Relaxed structures from a DFT study of an O vacancy near the interface of amorphous SiO2 on amorphous InGaZnO4

They can include metastable forms and reference structures, such as a clean host or a free molecule. Learned potentials proposed many of the starting structures, and made any amorphous part.

A reaction's end (Ga20HIn20O149Si35Zn20, charge +1), relaxed in r2SCAN:
245
Lattice="11 0 0 0 11 0 0 0 26.3236" pbc="T T T"
Si 9.324 10.094 0.11
O 4.745 10.288 0.139
O 7.631 9.975 0.196
O 6.72 1.896 0.373
O 9.762 0.567 0.451
O 1.583 7.474 0.539
Zn 8.833 2.162 0.622
O 4.653 3.756 0.572
Zn 0.48 5.793 0.592
Ga 6.292 0.169 0.754
O 2.183 2.505 0.766
O 2.082 10.421 0.843
In 5.441 5.795 0.944
O 9.578 6.025 1.031
O 6.696 7.456 1.164
O 10.03 9.053 1.168
In 8.683 7.588 1.938
Ga 0.952 8.764 1.9
Zn 3.042 3.885 2
In 1.909 1.018 2.238
O 9.071 3.234 2.205
O 1.1 4.741 2.199
O 6.093 10.829 2.527
O 4.356 5.411 2.704
Zn 4.64 9.425 2.694
O 2.724 8.485 2.847
Ga 10.718 3.628 2.87
O 10.978 7.516 3.101
O 6.049 2.862 3.207
O 0.759 10.28 3.181
O 0.484 2.046 3.382
O 3.529 10.965 3.354
Zn 7.905 2.494 3.52
O 3.188 2.576 3.501
Zn 3.708 7.02 3.73
O 8.2 8.568 3.714
Ga 5.608 4.531 3.823
O 7.066 5.659 3.945
Zn 0.846 5.942 3.866
Zn 7.428 10.309 3.907
In 5.063 1.234 4.051
O 5.161 8.26 4.231
Ga 2.277 9.853 4.176
O 8.589 0.839 4.294
O 10.402 4.573 4.496
In 10.678 0.626 4.709
In 10 8.198 4.83
O 2.453 6.162 4.92
Zn 6.846 7.43 4.873
Ga 2.62 2.237 5.226
O 6.177 10.911 5.32
In 8.453 4.982 5.406
O 1.797 0.604 5.464
O 4.833 4.617 5.499
O 7.34 3.194 5.623
O 2.735 9.041 5.732
O 10.687 9.839 5.802
O 8.635 7.002 5.928
O 4.31 1.918 6.001
Zn 5.026 9.337 5.976
O 0.234 7.011 6.145
O 10.14 1.913 6.335
Zn 10.925 3.698 6.28
Ga 3.206 5.027 6.265
In 7.93 1.266 6.408
O 1.93 3.587 6.35
Ga 1.932 7.564 6.51
Ga 5.693 3.535 6.791
O 6.229 7.928 6.87
O 9.529 4.772 7.285
In 2.095 10.533 7.296
O 3.056 6.418 7.427
O 8.255 10.472 7.39
Ga 10.055 6.626 7.557
O 4.296 10.2 7.62
O 6.226 1.914 7.713
Zn 10.114 9.853 7.67
Ga 4.636 1.008 7.772
O 6.654 4.901 7.778
Ga 7.577 8.809 7.756
O 4.073 3.952 7.969
O 1.627 8.64 8.183
Zn 10.444 1.714 8.312
O 9.262 8.137 8.348
O 2.851 1.31 8.367
Zn 5.785 6.651 8.405
O 0.393 0.05 8.477
Ga 2.457 3.117 8.458
O 8.552 2.187 8.552
Ga 8.045 3.997 8.647
O 0.629 3.26 8.828
O 0.439 6.192 8.848
In 2.392 6.957 9.38
O 4.42 7.647 9.473
O 6.844 8.982 9.457
Ga 7.01 1.465 9.656
Ga 10.864 4.7 9.701
O 5.216 0.71 9.769
O 9.038 5.009 9.837
In 4.829 9.642 9.777
Zn 4.91 4.104 9.859
Zn 0.951 9.558 9.911
O 6.691 3.282 10.124
O 3.125 3.104 10.326
O 6.369 6.161 10.499
O 3.595 5.587 10.608
In 8.414 9.2 10.747
O 2.793 10.115 10.652
O 10.293 10.058 10.738
In 2.887 1.136 10.752
O 7.955 0.46 10.944
O 1.479 7.939 11.102
O 9.516 2.522 11.319
Ga 7.988 5.712 11.255
Ga 4.843 6.838 11.308
O 0.63 4.9 11.428
Ga 10.089 0.755 11.461
Zn 2.585 4.362 11.69
O 9.035 7.198 11.676
O 0.963 1.469 11.798
O 4.75 8.678 11.916
In 7.645 3.324 12.203
Zn 0.005 3.256 12.251
In 0.167 6.882 12.309
In 2.696 9.008 12.635
O 5.608 2.725 12.736
O 7.504 9.33 12.654
O 3.464 1.048 12.817
Zn 7.786 0.302 13.017
H 9.329 5.156 13.146
O 4.553 6.319 13.137
O 9.822 0 13.237
O 5.865 0.093 13.395
Si 4.927 1.402 13.484
Ga 5.748 9.168 13.453
O 2.905 4.413 13.597
O 2.01 7.051 13.567
Zn 8.469 7.935 13.576
O 10.37 8.335 13.646
O 10.099 5.46 13.688
O 1.264 10.189 13.744
In 1.612 1.329 13.905
O 8.191 2.075 13.904
Si 3.185 6.016 13.947
Si 10.682 9.866 14.04
O 10.863 2.644 14.063
In 4.939 3.926 14.529
O 6.659 7.819 14.48
O 4.054 9.252 14.452
Si 9.455 2.464 14.866
O 6.47 5.128 14.944
O 4.634 1.963 14.956
Si 9.663 5.366 15.307
O 9.064 3.91 15.528
O 8.563 6.537 15.493
Si 6.893 6.559 15.485
O 3.542 5.896 15.565
O 10.237 9.976 15.598
O 1.909 1.882 15.809
Si 4.066 9.68 16.041
O 9.709 1.475 16.108
O 10.997 5.64 16.126
O 5.398 10.556 16.26
O 2.759 10.502 16.496
O 7.865 10.739 16.6
Si 9.46 10.965 16.615
O 4.484 3.897 16.861
Si 2.413 1.01 17.043
O 6.433 6.927 16.98
O 4.226 8.406 17.012
Si 3.527 5.223 17.059
Si 6.468 0.219 17.252
O 6.274 1.839 17.301
O 2.042 4.834 17.536
Si 0.539 5.446 17.635
O 3.709 1.591 17.843
Si 4.94 2.61 17.818
Si 5.188 7.441 17.873
O 10.004 10.709 18.105
O 1.289 0.96 18.198
O 4.244 6.148 18.162
O 0.576 6.931 18.269
O 10.563 4.484 18.485
O 6.333 10.68 18.775
Si 10.941 0.675 19.007
O 5.795 8.135 19.205
O 10.062 2.013 19.267
O 5.28 3.221 19.273
O 2.559 8.048 19.617
Si 1.108 7.338 19.733
Si 10.335 3.512 19.771
Si 5.815 9.632 19.884
O 4.273 9.913 20.299
O 3.116 4.06 20.443
O 0.307 10.994 20.414
O 0.115 8.371 20.477
Si 4.703 3.884 20.622
O 1.253 5.986 20.592
O 0.668 3.455 20.674
O 9.121 4.061 20.708
O 5.303 5.372 20.853
Si 3.289 8.776 20.876
Si 1.747 4.548 21.119
Si 0.576 9.694 21.315
O 6.654 9.751 21.251
O 4.052 7.629 21.739
O 2.137 9.513 21.729
O 5.01 2.978 21.92
Si 5.022 6.383 22.086
Si 8.832 3.937 22.3
O 6.472 6.949 22.469
O 7.556 2.994 22.556
O 1.899 4.685 22.713
O 10.782 9.834 22.689
O 8.895 8.028 22.849
Si 6.706 10.344 22.783
O 6.033 0.814 22.866
Si 6.1 2.414 22.973
O 10.174 3.407 23.028
O 8.542 5.391 23.012
O 8.289 10.587 23.081
Si 7.864 6.861 23.241
O 4.364 5.511 23.31
Si 9.405 9.476 23.407
Si 2.917 5.035 23.909
O 6.055 9.357 23.864
O 5.736 2.892 24.485
Si 10.58 3.43 24.604
O 2.389 6.337 24.732
O 2.968 3.679 24.808
O 0.742 2.337 24.865
O 7.611 6.914 24.852
O 9.685 9.447 24.989
O 2.853 9.076 25.107
O 2.998 0.908 25.171
O 10.921 4.925 25.189
O 9.143 3.172 25.35
Si 2.253 2.355 25.468
In 8.726 5.267 25.674
Si 2.78 7.56 25.727
In 6.217 8.445 25.664
Si 3.154 10.46 25.941
Si 5.938 3.212 26.063
O 4.337 7.267 26.201
O 6.878 4.545 26.285

A reaction's end (Ga20HIn20O149Si35Zn20, charge +1), relaxed in r2SCAN:
245
Lattice="11 0 0 0 11 0 0 0 26.3236" pbc="T T T"
Si 9.313 10.086 0.139
O 4.762 10.275 0.058
O 6.731 1.886 0.345
O 7.625 9.971 0.256
O 9.781 0.554 0.467
O 4.666 3.733 0.538
O 1.573 7.473 0.512
Zn 8.838 2.148 0.588
Zn 0.467 5.791 0.593
Ga 6.268 0.17 0.734
O 2.164 2.51 0.738
O 2.109 10.43 0.809
In 5.416 5.777 0.887
O 9.559 6.013 1.002
O 6.662 7.436 1.131
O 10.029 9.032 1.173
In 8.642 7.573 1.885
Ga 0.917 8.731 1.895
Zn 2.989 3.893 1.966
In 1.853 1.007 2.19
O 9.05 3.228 2.172
O 1.059 4.738 2.209
O 6 10.838 2.499
O 4.274 5.426 2.639
Zn 4.558 9.428 2.685
O 2.679 8.482 2.844
Ga 10.682 3.621 2.869
O 10.959 7.482 3.089
O 0.705 10.279 3.126
O 5.995 2.872 3.155
O 0.468 2.05 3.398
O 3.134 2.573 3.443
O 3.458 10.964 3.351
Zn 7.848 2.518 3.467
O 8.167 8.623 3.614
Ga 5.533 4.543 3.746
Zn 3.649 7.014 3.717
O 6.99 5.662 3.837
Zn 7.383 10.344 3.834
Zn 0.782 5.912 3.905
In 4.987 1.259 3.992
O 8.534 0.867 4.235
O 5.111 8.266 4.227
Ga 2.193 9.872 4.173
O 10.341 4.536 4.505
In 10.597 0.63 4.686
Zn 6.826 7.478 4.761
In 9.941 8.179 4.779
O 2.402 6.163 4.947
Ga 2.488 2.22 5.14
In 8.384 5.014 5.315
O 6.155 10.971 5.277
O 1.697 0.576 5.435
O 4.747 4.614 5.419
O 7.288 3.215 5.578
O 2.656 9.036 5.709
O 10.61 9.828 5.733
O 8.515 7.022 5.766
O 4.187 1.903 5.907
Zn 5.027 9.403 5.931
O 0.19 6.991 6.123
O 1.787 3.572 6.269
Zn 10.768 3.639 6.349
Ga 3.126 4.978 6.257
In 7.832 1.251 6.366
O 10.005 1.849 6.373
Ga 1.913 7.534 6.49
Ga 5.662 3.578 6.689
O 6.197 8.062 6.892
O 9.382 4.841 7.254
In 1.99 10.485 7.284
O 3.214 6.473 7.395
O 8.181 10.507 7.448
Ga 4.491 1.032 7.64
O 6.091 1.963 7.621
Ga 10.083 6.608 7.583
Zn 10.025 9.81 7.574
O 4.234 10.201 7.567
O 6.492 5.019 7.654
O 3.866 3.918 7.822
Zn 5.273 6.679 7.915
Ga 7.523 8.827 7.91
O 1.566 8.571 8.144
O 2.709 1.282 8.251
Ga 2.241 3.048 8.337
O 9.23 8.104 8.253
Zn 10.217 1.626 8.399
O 0.269 10.978 8.459
O 8.377 2.345 8.583
Ga 7.951 4.2 8.575
O 0.432 3.211 8.712
O 0.497 6.064 8.765
In 2.339 7.018 9.426
Ga 6.715 1.773 9.541
O 4.481 7.633 9.498
O 5.021 0.82 9.636
O 6.865 9.254 9.603
Zn 4.58 4.127 9.662
Ga 10.831 4.643 9.736
In 4.773 9.678 9.72
O 9.016 4.999 9.872
Zn 0.79 9.62 9.949
O 6.4 3.59 9.972
O 2.932 3.107 10.205
H 6.315 5.19 10.547
O 2.724 10.1 10.47
O 3.574 5.614 10.599
In 3.023 1.123 10.708
O 6.511 6.101 10.868
In 8.212 10.096 10.887
O 10.239 10.454 10.867
O 7.467 1.066 11.09
O 1.376 8.036 11.096
Ga 4.85 6.866 11.338
O 0.655 4.949 11.375
O 9.846 2.526 11.515
Zn 2.5 4.336 11.645
Ga 8.235 5.48 11.578
Ga 10.628 0.933 11.927
O 9.123 7.03 11.874
O 4.811 8.708 11.93
O 1.403 1.482 12.132
In 7.778 2.969 12.19
O 3.954 0.406 12.443
In 0.199 6.904 12.426
In 2.761 9.188 12.599
Zn 10.807 3.738 12.693
O 7.609 9.54 12.791
O 5.694 2.585 12.901
O 4.59 6.255 13.116
Si 4.956 1.197 13.419
O 9.975 0.048 13.495
O 2.865 4.438 13.548
O 2.115 7.147 13.513
Zn 8.539 7.945 13.49
Ga 5.782 9.199 13.513
O 10.434 5.374 13.721
Zn 7.969 0.221 13.838
O 10.455 8.411 13.762
O 6.021 0.097 13.937
Si 3.204 6.039 13.913
O 1.413 10.254 13.907
O 8.327 2.093 14.136
In 1.856 1.454 14.221
O 10.989 2.581 14.234
Si 10.853 9.881 14.25
O 6.665 7.742 14.324
In 4.868 3.859 14.432
O 4.089 9.239 14.501
O 3.98 1.884 14.559
O 6.403 5.04 14.969
Si 9.599 2.508 15.084
Si 9.814 5.416 15.206
O 8.587 6.492 15.247
Si 6.926 6.496 15.354
O 3.55 5.852 15.527
O 9.248 3.98 15.654
O 10.404 10.006 15.811
Si 4.07 9.588 16.101
O 1.724 1.785 16.204
O 10.994 5.844 16.202
O 9.78 1.516 16.338
O 5.415 10.411 16.423
O 7.923 10.778 16.503
O 2.796 10.432 16.606
O 4.385 3.756 16.772
Si 9.529 10.983 16.755
O 6.535 6.975 16.851
Si 3.557 5.184 17.018
O 4.198 8.261 17.001
O 6.208 1.789 17.198
Si 6.526 0.183 17.255
Si 2.389 0.859 17.305
O 2.067 4.927 17.558
Si 0.556 5.54 17.665
Si 4.911 2.561 17.819
Si 5.289 7.375 17.797
O 3.723 1.505 17.998
O 4.432 6.016 18.087
O 9.911 10.701 18.288
O 0.596 6.997 18.357
O 1.365 0.627 18.532
O 10.61 4.531 18.498
O 6.54 10.693 18.797
O 5.896 8.124 19.109
Si 10.903 0.616 19.2
O 5.334 3.257 19.211
O 10.137 2.039 19.279
O 2.642 8.079 19.625
Si 10.382 3.548 19.764
Si 1.196 7.369 19.791
Si 5.946 9.6 19.836
O 4.405 9.92 20.231
O 3.158 4.003 20.417
Si 4.75 3.888 20.582
O 1.385 6.005 20.619
O 0.227 8.385 20.582
O 0.095 0.009 20.675
O 0.705 3.481 20.675
O 9.157 4.088 20.699
O 5.293 5.394 20.831
Si 3.383 8.841 20.851
Si 1.814 4.54 21.108
O 6.759 9.678 21.221
Si 0.646 9.704 21.439
O 4.116 7.69 21.746
O 2.253 9.653 21.677
O 5.091 2.967 21.862
Si 5.047 6.406 22.073
Si 8.877 3.947 22.288
O 6.515 6.933 22.44
O 7.614 2.993 22.547
O 1.954 4.645 22.703
Si 6.837 10.327 22.727
O 6.143 0.791 22.788
O 8.947 8.003 22.848
Si 6.162 2.391 22.928
O 10.96 9.685 22.883
O 10.222 3.42 23.007
O 8.573 5.384 23.033
O 8.432 10.574 22.984
Si 7.892 6.86 23.237
O 4.391 5.536 23.301
Si 9.48 9.433 23.431
O 6.203 9.367 23.842
Si 2.946 5.043 23.898
O 5.754 2.844 24.441
Si 10.609 3.424 24.585
O 2.384 6.346 24.695
O 0.771 2.33 24.825
O 2.997 3.695 24.81
O 7.619 6.915 24.842
O 9.617 9.414 25.026
O 3.024 0.921 25.141
O 2.841 9.081 25.068
O 10.941 4.912 25.189
O 9.167 3.151 25.319
Si 2.274 2.363 25.442
In 8.733 5.247 25.635
In 6.223 8.45 25.642
Si 2.767 7.567 25.695
Si 3.162 10.464 25.897
Si 5.947 3.194 26.016
O 6.875 4.535 26.221
O 4.325 7.272 26.163

A reaction's end (Ga20HIn20O149Si35Zn20, charge +1), relaxed in r2SCAN:
245
Lattice="11 0 0 0 11 0 0 0 26.3236" pbc="T T T"
O 6.878 4.512 -0.002
Si 9.302 10.051 0.146
O 4.723 10.242 0.124
O 7.611 9.932 0.218
O 6.703 1.858 0.371
O 9.746 0.519 0.504
O 1.547 7.438 0.519
Zn 8.818 2.122 0.606
O 4.637 3.725 0.557
Zn 0.452 5.75 0.582
Ga 6.267 0.131 0.731
O 2.156 2.469 0.731
O 2.071 10.384 0.81
In 5.397 5.765 0.916
O 9.547 5.969 1.018
O 6.634 7.435 1.164
O 9.993 8.998 1.205
In 8.621 7.525 1.898
Ga 0.92 8.695 1.894
Zn 3.008 3.838 1.962
In 1.889 0.972 2.193
O 9.037 3.192 2.199
O 1.062 4.691 2.2
O 6.06 10.781 2.505
Zn 4.593 9.359 2.634
O 4.288 5.386 2.673
O 2.69 8.427 2.835
Ga 10.681 3.58 2.863
O 6.012 2.83 3.15
O 10.981 7.428 3.097
O 0.739 10.233 3.124
O 3.51 10.902 3.32
O 0.462 2.001 3.354
O 3.15 2.512 3.446
Zn 7.863 2.443 3.5
Zn 3.658 6.975 3.745
O 8.169 8.491 3.695
Ga 5.545 4.49 3.764
Zn 7.413 10.24 3.839
O 7.008 5.616 3.91
Zn 0.831 5.852 3.872
In 5.041 1.187 3.979
O 8.562 0.769 4.236
O 5.132 8.222 4.197
Ga 2.241 9.818 4.156
O 10.361 4.476 4.526
In 10.641 0.558 4.617
Zn 6.816 7.389 4.835
In 9.973 8.083 4.795
O 2.402 6.122 4.973
Ga 2.588 2.159 5.179
In 8.383 4.906 5.348
O 6.198 10.884 5.288
O 1.767 0.519 5.4
O 4.758 4.576 5.429
O 7.311 3.098 5.56
O 2.726 8.972 5.696
O 10.7 9.749 5.676
O 4.311 1.876 5.907
O 8.625 6.913 5.906
Zn 5.019 9.331 5.912
O 0.206 6.979 6.199
O 1.829 3.497 6.279
Zn 10.815 3.502 6.306
Ga 3.136 4.912 6.275
In 7.847 1.128 6.363
O 10.044 1.693 6.378
Ga 1.939 7.501 6.523
Ga 5.62 3.444 6.682
O 6.159 7.903 6.822
O 9.398 4.629 7.269
O 8.253 10.21 7.313
In 2.135 10.442 7.252
O 3.181 6.382 7.432
Zn 10.114 10.062 7.446
Ga 10.003 6.445 7.513
O 6.199 1.86 7.644
O 6.523 4.894 7.629
O 4.331 10.124 7.597
Ga 4.606 0.948 7.739
O 3.96 3.86 7.852
Zn 5.223 6.561 7.937
Ga 7.46 8.65 7.881
O 2.821 1.234 8.168
O 1.652 8.563 8.162
Zn 10.349 1.611 8.425
Ga 2.338 2.968 8.409
O 0.425 10.967 8.41
Ga 7.936 4.001 8.524
O 8.482 2.162 8.608
O 8.76 7.439 8.565
O 0.5 3.183 8.765
O 0.366 6.045 8.807
In 2.292 6.965 9.438
O 4.45 7.637 9.465
O 6.938 9.128 9.605
O 5.18 0.692 9.682
Ga 6.872 1.553 9.678
Zn 4.756 4.043 9.771
Ga 10.793 4.573 9.797
In 4.815 9.628 9.835
O 6.596 3.403 9.945
O 8.902 4.91 9.953
Zn 1.022 9.813 10.04
O 2.997 3.076 10.182
Ga 8.191 6.693 10.224
O 3.615 5.576 10.524
O 10.372 10.634 10.716
O 6.562 6.175 10.809
In 8.489 9.789 10.849
O 2.894 10.297 10.828
O 7.828 0.853 11.099
O 1.437 8.128 11.067
In 3.253 1.297 11.207
O 0.644 5.09 11.347
Ga 4.902 6.794 11.265
O 9.831 2.889 11.505
O 9.198 7.59 11.451
Zn 2.508 4.335 11.563
In 7.881 3.725 11.706
Ga 10.495 1.167 11.768
O 4.958 2.324 12.013
O 4.767 8.581 11.978
O 1.252 1.72 12.085
In 0.196 6.991 12.347
O 7.553 9.498 12.672
In 2.73 9.082 12.758
Zn 0.064 3.898 12.853
O 4.51 5.833 13.043
Zn 7.808 0.474 13.103
O 9.83 0.161 13.269
Si 4.986 1.533 13.444
O 2.166 7.069 13.429
Zn 8.481 7.95 13.387
O 5.908 0.183 13.463
O 3.482 0.907 13.482
O 2.298 4.39 13.459
Ga 5.793 9.264 13.46
In 6.036 4.414 13.644
O 10.172 5.555 13.621
O 10.35 8.477 13.65
O 1.247 10.295 13.788
Si 3.065 5.774 13.895
Si 10.673 9.995 14.08
In 1.631 1.471 14.192
O 10.759 2.591 14.253
O 6.698 7.817 14.321
O 8.11 2.003 14.407
O 5.569 2.575 14.527
O 4.113 9.237 14.491
H 7.185 2.247 14.727
Si 9.46 2.58 15.209
Si 9.758 5.528 15.198
O 6.376 5.364 15.385
O 8.67 6.717 15.428
O 3.414 5.773 15.474
O 9.076 4.102 15.579
Si 7.015 6.796 15.565
O 10.265 10.173 15.639
O 1.982 2.041 16.078
O 0.063 5.702 16.116
Si 4.078 9.74 16.057
O 5.407 10.643 16.237
O 9.733 1.624 16.466
O 2.765 10.586 16.461
O 7.897 10.778 16.662
Si 9.481 0.04 16.754
O 4.406 3.77 16.93
Si 3.6 5.161 16.966
O 6.619 7.449 16.981
O 4.206 8.517 17.093
Si 2.468 1.025 17.209
Si 6.477 0.231 17.287
O 6.313 1.846 17.34
O 2.117 4.963 17.607
Si 0.591 5.494 17.627
Si 5.25 7.54 17.848
Si 4.973 2.605 17.882
O 4.472 6.132 17.937
O 3.817 1.479 17.993
O 10.034 10.678 18.218
O 0.532 6.965 18.308
O 1.356 0.867 18.363
O 10.625 4.48 18.454
O 6.317 10.638 18.783
Si 10.961 0.66 19.121
O 10.094 2.016 19.309
O 5.365 3.199 19.338
O 5.735 8.114 19.292
O 2.567 8.058 19.642
Si 10.373 3.536 19.749
Si 1.108 7.355 19.754
Si 5.807 9.622 19.923
O 3.145 4.069 20.418
O 4.281 9.931 20.378
O 0.127 8.383 20.526
O 0.262 0.015 20.558
Si 4.725 3.881 20.637
O 1.273 6.002 20.612
O 0.694 3.466 20.667
O 9.154 4.098 20.686
O 5.314 5.372 20.882
Si 3.295 8.775 20.909
Si 1.777 4.556 21.097
O 6.686 9.755 21.267
Si 0.587 9.684 21.392
O 4.038 7.618 21.78
O 2.151 9.51 21.777
O 4.985 2.984 21.958
Si 5.022 6.382 22.107
Si 8.839 3.939 22.266
O 7.553 3.002 22.507
O 6.469 6.959 22.489
O 1.93 4.66 22.696
O 10.82 9.778 22.788
Si 6.729 10.345 22.795
O 6.062 0.818 22.875
O 8.897 8.008 22.877
Si 6.111 2.417 22.964
O 10.167 3.39 23.007
O 8.539 5.374 23.026
O 8.312 10.571 23.116
O 4.382 5.508 23.345
Si 7.86 6.845 23.252
Si 9.413 9.446 23.45
Si 2.928 5.005 23.9
O 6.056 9.371 23.877
O 5.771 2.895 24.484
Si 10.569 3.386 24.58
O 2.363 6.289 24.732
O 0.734 2.295 24.829
O 2.969 3.641 24.792
O 7.597 6.885 24.865
O 9.666 9.397 25.037
O 2.995 0.873 25.143
O 2.829 9.038 25.079
O 10.904 4.875 25.187
O 9.131 3.115 25.328
Si 2.244 2.318 25.433
In 8.712 5.214 25.644
In 6.19 8.413 25.646
Si 2.748 7.526 25.706
Si 3.136 10.422 25.907
Si 5.938 3.185 26.064
O 4.304 7.244 26.189

A reaction's end (Ga20HIn20O149Si35Zn20, charge +1), relaxed in r2SCAN:
245
Lattice="11 0 0 0 11 0 0 0 26.3236" pbc="T T T"
Si 9.327 10.09 0.118
O 4.755 10.288 0.1
O 7.634 9.973 0.201
O 6.732 1.898 0.391
O 9.774 0.559 0.466
O 1.57 7.476 0.521
Zn 8.848 2.159 0.607
O 4.658 3.751 0.574
Zn 0.466 5.791 0.594
Ga 6.292 0.167 0.74
O 2.177 2.509 0.747
O 2.097 10.424 0.824
In 5.424 5.798 0.924
O 9.559 6.026 1.007
O 6.658 7.473 1.164
O 10.022 9.043 1.178
In 8.65 7.582 1.906
Ga 0.94 8.739 1.892
Zn 3.026 3.885 1.983
In 1.904 1.01 2.208
O 9.075 3.232 2.195
O 1.091 4.742 2.206
O 6.073 10.818 2.51
O 4.33 5.415 2.686
Zn 4.634 9.403 2.68
O 2.732 8.47 2.832
Ga 10.719 3.62 2.869
O 10.99 7.49 3.09
O 6.039 2.86 3.19
O 0.75 10.261 3.158
O 3.522 10.952 3.336
O 0.49 2.036 3.369
Zn 7.89 2.476 3.476
O 3.181 2.564 3.473
Zn 3.698 7.01 3.738
O 8.191 8.568 3.685
Ga 5.582 4.529 3.795
O 7.043 5.648 3.914
Zn 0.836 5.923 3.9
Zn 7.423 10.307 3.87
In 5.043 1.235 4.021
O 5.161 8.252 4.238
Ga 2.269 9.844 4.151
O 8.579 0.837 4.262
O 10.394 4.539 4.507
In 10.664 0.617 4.681
In 9.996 8.186 4.795
Zn 6.863 7.432 4.851
O 2.451 6.157 4.95
Ga 2.574 2.23 5.189
O 6.184 10.931 5.295
O 1.774 0.585 5.436
In 8.435 4.946 5.356
O 4.807 4.606 5.468
O 7.308 3.171 5.631
O 2.698 9.033 5.709
O 10.602 9.845 5.783
O 8.633 6.96 5.858
Zn 5.05 9.363 5.944
O 4.274 1.914 5.966
O 0.247 7.007 6.11
O 10.114 1.867 6.334
O 1.883 3.583 6.299
Zn 10.882 3.658 6.322
Ga 3.185 4.987 6.279
In 7.92 1.231 6.384
Ga 1.957 7.537 6.505
Ga 5.658 3.51 6.753
O 6.224 7.969 6.884
O 9.457 4.766 7.282
In 2.037 10.498 7.267
O 3.217 6.459 7.413
Ga 10.038 6.613 7.495
O 8.165 10.483 7.497
Zn 10.037 9.829 7.643
O 4.266 10.164 7.583
Ga 4.546 0.98 7.705
O 6.161 1.861 7.677
O 6.533 4.909 7.76
O 4.005 3.954 7.921
Ga 7.534 8.781 7.899
Zn 5.339 6.614 8.039
O 1.622 8.602 8.165
O 2.784 1.282 8.314
Zn 10.387 1.662 8.335
O 9.246 8.101 8.29
O 8.508 2.22 8.511
Ga 2.426 3.084 8.479
O 0.348 10.987 8.457
Ga 7.979 4.04 8.611
O 0.449 6.116 8.733
O 0.585 3.227 8.788
In 2.317 6.986 9.414
Ga 6.874 1.479 9.486
O 4.42 7.605 9.499
O 6.86 9.063 9.611
O 5.088 0.692 9.72
Ga 10.816 4.676 9.664
In 4.788 9.596 9.746
Zn 4.924 4.223 9.863
O 8.981 4.98 9.868
Zn 0.888 9.638 9.954
O 6.667 3.288 10.052
O 3.184 3.099 10.281
O 3.453 5.624 10.634
O 6.247 5.919 10.682
O 2.819 10.091 10.675
In 3.058 1.121 10.779
O 10.245 10.336 10.781
In 8.324 9.618 10.933
O 7.657 0.732 11.007
O 1.355 8.025 11.088
Ga 7.977 5.808 11.217
O 0.572 4.977 11.328
O 9.697 2.595 11.448
Ga 4.783 6.747 11.377
Zn 2.429 4.282 11.604
Ga 10.448 0.926 11.716
O 8.955 7.282 11.697
O 1.196 1.525 11.864
In 7.669 2.733 11.956
O 4.743 8.535 12.029
In 0.114 6.907 12.329
H 7.927 4.666 12.413
Zn 10.732 3.785 12.631
O 5.682 2.686 12.69
In 2.675 9.019 12.674
O 3.577 0.982 12.845
O 7.564 9.435 12.866
O 4.484 5.856 13.182
O 9.885 0.06 13.342
Si 4.986 1.428 13.535
O 2.457 4.298 13.524
O 2.078 7.035 13.485
Ga 5.737 9.168 13.533
O 5.917 0.112 13.607
O 10.237 5.468 13.621
Zn 8.514 7.888 13.591
Zn 7.885 0.223 13.655
O 10.421 8.419 13.664
O 1.332 10.277 13.786
In 1.764 1.521 13.938
Si 3.004 5.791 13.929
O 8.208 2.107 14.034
O 10.874 2.595 14.121
Si 10.775 9.919 14.121
In 5.143 4.067 14.364
O 6.586 7.724 14.425
O 4.04 9.26 14.485
O 4.627 2.17 14.911
Si 9.489 2.53 14.974
O 6.569 5.114 15.217
Si 9.783 5.447 15.173
O 8.653 6.636 15.358
O 9.164 4.012 15.544
O 3.436 5.707 15.524
Si 6.986 6.603 15.531
O 10.314 10.04 15.677
O 1.939 1.871 15.895
O 0.042 5.729 16.128
Si 4.053 9.666 16.076
O 9.707 1.544 16.228
O 5.377 10.565 16.28
O 7.874 10.768 16.488
O 2.746 10.462 16.561
Si 9.476 0.009 16.664
O 4.448 3.823 16.94
O 6.585 7.087 17.014
O 4.262 8.379 17.012
Si 2.413 0.97 17.118
Si 3.521 5.148 17.064
Si 6.488 0.203 17.24
O 6.275 1.811 17.325
O 2.035 4.871 17.622
Si 0.533 5.498 17.64
O 3.725 1.512 17.922
Si 4.935 2.567 17.866
Si 5.25 7.433 17.865
O 4.337 6.112 18.072
O 1.263 0.908 18.249
O 9.92 10.741 18.182
O 0.569 6.978 18.293
O 10.536 4.54 18.479
O 6.438 10.604 18.742
Si 10.901 0.696 19.062
O 5.788 8.1 19.245
O 10.054 2.059 19.282
O 5.311 3.154 19.329
O 2.592 8.09 19.601
Si 1.144 7.373 19.737
Si 10.322 3.568 19.761
Si 5.865 9.611 19.879
O 4.33 9.943 20.287
O 3.121 4.028 20.437
O 0.244 0.031 20.483
O 0.156 8.398 20.5
Si 4.707 3.865 20.637
O 1.323 6.025 20.597
O 0.656 3.507 20.659
O 9.112 4.111 20.712
O 5.283 5.369 20.848
Si 3.326 8.818 20.856
Si 1.766 4.565 21.103
O 6.705 9.749 21.243
Si 0.602 9.721 21.341
O 4.067 7.66 21.732
O 2.18 9.581 21.701
O 5 2.992 21.963
Si 5.023 6.398 22.069
Si 8.834 3.956 22.3
O 6.484 6.946 22.442
O 7.559 3.012 22.554
O 1.912 4.681 22.701
O 10.838 9.801 22.74
Si 6.75 10.35 22.77
O 6.07 0.817 22.855
O 8.906 8.028 22.859
Si 6.113 2.416 22.98
O 10.179 3.418 23.016
O 8.545 5.396 23.051
O 8.334 10.593 23.073
Si 7.859 6.873 23.243
O 4.368 5.54 23.308
Si 9.434 9.47 23.417
O 6.093 9.362 23.847
Si 2.922 5.046 23.895
O 5.756 2.877 24.5
Si 10.587 3.43 24.59
O 2.375 6.343 24.715
O 0.752 2.339 24.842
O 2.979 3.692 24.802
O 7.589 6.926 24.852
O 9.688 9.437 25.004
O 2.848 9.081 25.086
O 3.008 0.917 25.153
O 10.924 4.92 25.188
O 9.149 3.164 25.335
Si 2.261 2.364 25.449
In 8.723 5.263 25.64
Si 2.767 7.564 25.708
In 6.2 8.455 25.65
Si 3.159 10.465 25.915
Si 5.95 3.21 26.072
O 4.323 7.27 26.185
O 6.883 4.548 26.291
